Relaxed point defects in HgBe2Te3 (Cc)

Each is one defect in a periodic cell, named by the atoms that it adds and removes. Nearby atoms may have rearranged, and its site needn't be the most stable one. Unless it was free, the lattice is the bulk crystal's, which may come from another functional.

One interstitial H atom (Be16HHg8Te24, charge +1), loosely relaxed in r2SCAN+rVV10:
49
Lattice="-5.9295 -6.3025 6.783 -5.9295 6.3025 6.783 -8.5161 -6.3025 -6.8534" pbc="T T T"
Hg -9.713 -7.374 -3.413
Te -10.984 -4.959 -2.852
Te -7.421 -3.415 -2.593
Hg -10.794 -5.041 -0.063
Be -7.237 -3.231 -0.092
Be -10.829 -1.031 -0.13
Be -3.585 -1.032 -0.054
Te -12.136 -7.564 0.292
Te -8.534 -1.306 0.597
Te -4.955 -2.864 0.828
Te -12.206 -2.838 0.802
Te -8.201 -5.28 0.859
H -12.008 -7.622 1.98
Be -15.639 -9.322 3.235
Be -15.622 -5.249 3.241
Be -8.381 -5.203 3.308
Be -11.991 -3.005 3.269
Be -4.806 -3.039 3.293
Be -11.962 1.083 3.262
Be -4.78 1.089 3.309
Hg -8.468 -1.058 3.404
Hg -12.083 -7.283 4.014
Te -6.084 -4.956 4.014
Te -13.347 -4.873 4.005
Te -9.69 1.351 4.013
Te -16.961 -3.405 4.142
Te -16.604 -7.294 4.201
Te -9.736 -3.391 4.217
Te -12.989 -0.966 4.222
Te -5.781 -0.984 4.229
Te -6.128 2.913 4.227
Te -9.338 -7.285 4.27
Be -16.756 -3.292 6.6
Be -9.57 -3.22 6.689
Be -13.145 -1.036 6.673
Be -6.015 -1.026 6.672
Be -5.963 3.08 6.696
Hg -5.981 -5.194 6.814
Hg -9.605 1.094 6.823
Hg -13.212 -5.18 6.857
Te -10.859 -1.309 7.404
Te -7.225 5.005 7.429
Te -17.76 -5.274 7.595
Te -10.535 -5.268 7.643
Te -7.286 -2.868 7.623
Te -14.523 -2.844 7.6
Te -6.931 1.034 7.65
Be -14.338 -3.048 10.072
Hg -10.755 -1.062 10.209

One interstitial H atom (Be16HHg8Te24, charge -1), loosely relaxed in r2SCAN+rVV10:
49
Lattice="-5.9295 -6.3025 6.783 -5.9295 6.3025 6.783 -8.5161 -6.3025 -6.8534" pbc="T T T"
Hg -9.764 -7.347 -3.47
Te -11.018 -4.951 -2.833
Te -7.536 -3.288 -2.789
H -6.088 -4.951 -0.951
Be -6.89 -3.839 -0.456
Be -10.759 -1.005 -0.18
Be -3.586 -1.04 -0.081
Hg -14.275 -11.487 -0.038
Hg -10.965 -5.192 0.001
Te -12.12 -7.674 0.514
Te -8.476 -1.487 0.486
Te -8.296 -5.379 0.843
Te -4.884 -2.91 0.812
Te -12.168 -2.816 0.782
Be -15.74 -9.324 3.138
Be -15.562 -5.236 3.242
Hg -8.46 -1.085 3.209
Hg -12.011 -7.293 3.319
Be -8.404 -5.228 3.286
Be -12.021 -3.01 3.266
Be -4.788 -3.049 3.266
Be -4.782 1.056 3.285
Te -13.293 -4.93 4.028
Te -6.105 -4.945 3.994
Te -9.651 1.299 4.044
Te -16.626 -7.286 4.135
Te -16.941 -3.407 4.121
Te -9.379 -7.308 4.243
Te -9.749 -3.388 4.188
Te -5.801 -1.008 4.208
Te -6.122 2.898 4.214
Te -13.072 -1.034 4.293
Be -12.03 1.172 4.419
Be -16.762 -3.323 6.603
Be -9.595 -3.235 6.654
Be -13.193 -1.15 6.732
Be -5.905 -1.092 6.665
Be -5.918 3.101 6.695
Hg -9.371 1.094 6.842
Hg -13.275 -5.334 6.874
Te -10.837 -1.282 7.363
Te -7.197 5.044 7.365
Te -7.3 -2.917 7.538
Te -17.636 -5.322 7.628
Te -10.554 -5.286 7.616
Te -14.505 -2.959 7.633
Te -6.758 1.003 7.664
Be -14.352 -3.066 10.099
Hg -10.786 -1.053 10.168

One interstitial H atom (Be16HHg8Te24, atomic moments summing to 0.5 μB), loosely relaxed in r2SCAN+rVV10:
49
Lattice="-5.9295 -6.3025 6.783 -5.9295 6.3025 6.783 -8.5161 -6.3025 -6.8534" pbc="T T T"
Hg -9.704 -7.394 -3.363
Te -10.969 -4.981 -2.778
Te -7.406 -3.409 -2.572
H -12.018 -7.343 -1.376
Be -7.221 -3.224 -0.094
Be -10.831 -1.045 -0.095
Be -3.588 -1.048 -0.058
Hg -14.479 -11.519 0.013
Hg -10.76 -5.06 0.058
Te -12.09 -7.561 0.37
Te -8.538 -1.328 0.618
Te -12.206 -2.847 0.848
Te -8.147 -5.287 0.893
Te -4.942 -2.871 0.858
Hg -11.983 -7.424 3.247
Be -15.617 -9.367 3.29
Be -15.576 -5.273 3.282
Be -12.018 -3.066 3.319
Be -4.77 -3.059 3.338
Be -11.987 1.059 3.32
Be -8.349 -5.247 3.35
Hg -8.457 -1.088 3.43
Be -4.759 1.046 3.355
Te -13.276 -5.019 3.981
Te -9.692 1.334 4.028
Te -6.054 -4.975 4.059
Te -16.596 -7.322 4.236
Te -16.915 -3.453 4.191
Te -9.732 -3.431 4.245
Te -9.351 -7.309 4.268
Te -12.97 -1.012 4.263
Te -5.81 -1.018 4.263
Te -6.108 2.876 4.264
Be -16.732 -3.3 6.682
Be -9.558 -3.254 6.717
Be -13.13 -1.068 6.711
Be -5.99 -1.056 6.729
Be -5.953 3.053 6.735
Hg -13.184 -5.237 6.785
Hg -9.596 1.091 6.83
Te -10.834 -1.328 7.431
Te -7.227 4.979 7.458
Te -17.747 -5.289 7.649
Te -14.48 -2.898 7.631
Te -10.527 -5.297 7.677
Te -7.28 -2.889 7.672
Te -6.931 1.007 7.685
Be -14.314 -3.057 10.111
Hg -10.741 -1.092 10.242
